Tetragonal CuFeI4 from first principles

CuFeI4 was modelled from AgFeI4 (I-4; itself a constructed crystal) by replacing Ag by Cu.

We optimised the atoms and lattice with plane-wave r2SCAN in our DFT code, keeping the symmetry. We then ran the hybrid HSE06 (VASP) on the result. For comparison we relaxed it with PBEsol (our DFT code).

Computing times, on virtual CPUs of a shared AMD EPYC server
Method | k-points | One run
r2SCAN (our DFT code) | 8×8×8 | 6.2 min on 2 CPUs
PBEsol (our DFT code) | 8×8×8 | 3.1 min on 1 CPU
TASK (VASP) | 8×8×8 | not given
r2SCAN (our DFT code, second run) | 8×8×8 | 3.8 min on 2 CPUs
B1WC (VASP) | 3×3×3 | not given
HSE06 (VASP) | 3×3×3 | not given
One run is the wall time to compute the 6-atom cell from scratch, at fixed geometry with those k-points, plus any analysis of its bands, orbitals and charges, which differs between methods. Semilocal runs correct the energies, forces and stresses of B1WC (VASP) and HSE06 (VASP) for a coarse k-mesh, and a single run's time leaves them out.

Spin-orbit coupling is left out of the properties listed below, though the crystal holds I. The formation energy's elemental references include the I2 molecule. The HSE06 k-mesh is coarse, which can put its gap about 0.05 eV off. Bulk CuFeI4 was computed with parallel spins. At its relaxed geometry under PBEsol, the lower of two antiparallel starts ends about 60 meV per magnetic atom lower, so the moment, gap and stability given are not the ground state's.

data_CuFeI4
_symmetry_space_group_name_H-M 'I-4'
_symmetry_Int_Tables_number 82
_cell_length_a 6.244
_cell_length_b 6.244
_cell_length_c 11.48
_cell_angle_alpha 90
_cell_angle_beta 90
_cell_angle_gamma 90
loop_
_atom_site_label
_atom_site_fract_x
_atom_site_fract_y
_atom_site_fract_z
Fe1 0.5 0 0.25
Cu1 0 0 0
I1 0.2543 0.2361 0.1248

Method | Band gap (eV) | Formation energy (eV/atom) | Spin moment per atom (μB) | Volume per atom (Å³)
r2SCAN | 0.41 | −0.486 | 0.83 | 37.30
HSE06 | 1.50 | n/a | 0.83 | n/a
PBEsol | 0.00 | −0.344 | 0.81 | 34.09

In r2SCAN the valence edge is mainly I p and Cu d; the conduction edge is mainly Fe d. The machine-learned potential MACE-MPA-0 disagrees on the volume per atom, giving 40.67 Å³. PBEsol+DMFT in the program w2dynamics has no result, as it moved more charge than its fixed density allows.

At 0 K, r2SCAN finds no imaginary vibration at the zone centre.